Relaxed crystal structures

BiSnBr2 (P-3m1), relaxed in r2SCAN+rVV10:
{"group": "P-3m1", "cell": {"a": 4.337, "c": 17.177}, "sites": [["Bi", "2d", "1/3", "2/3", 0.0491], ["Br", "2c", 0, 0, 0.2216], ["Sn", "2d", "2/3", "1/3", 0.3185], ["Br", "2d", "1/3", "2/3", 0.4138]]}

BiSnBr2 (P21/m), relaxed in r2SCAN+rVV10:
{"group": "P2_1/m", "cell": {"a": 7.961, "b": 4.33, "c": 15.786, "beta": 86.77}, "sites": [["Bi", "2e", 0.0744, 0.25, 0.0548], ["Bi", "2e", 0.5861, 0.75, 0.0488], ["Sn", "2e", 0.4237, 0.25, 0.3474], ["Sn", "2e", 0.9152, 0.75, 0.2982], ["Br", "2e", 0.6892, 0.25, 0.2244], ["Br", "2e", 0.3025, 0.75, 0.2403], ["Br", "2e", 0.6413, 0.75, 0.4245], ["Br", "2e", 0.0241, 0.25, 0.4025]]}

BiSnBr2 (P21/m), relaxed in r2SCAN+rVV10:
{"group": "P2_1/m", "cell": {"a": 7.928, "b": 4.367, "c": 15.61, "beta": 87.08}, "sites": [["Bi", "2e", 0.9166, 0.75, 0.055], ["Bi", "2e", 0.4024, 0.25, 0.0491], ["Sn", "2e", 0.4218, 0.25, 0.3491], ["Sn", "2e", 0.9142, 0.75, 0.2948], ["Br", "2e", 0.6867, 0.25, 0.2205], ["Br", "2e", 0.3033, 0.75, 0.2414], ["Br", "2e", 0.6408, 0.75, 0.4246], ["Br", "2e", 0.025, 0.25, 0.4004]]}
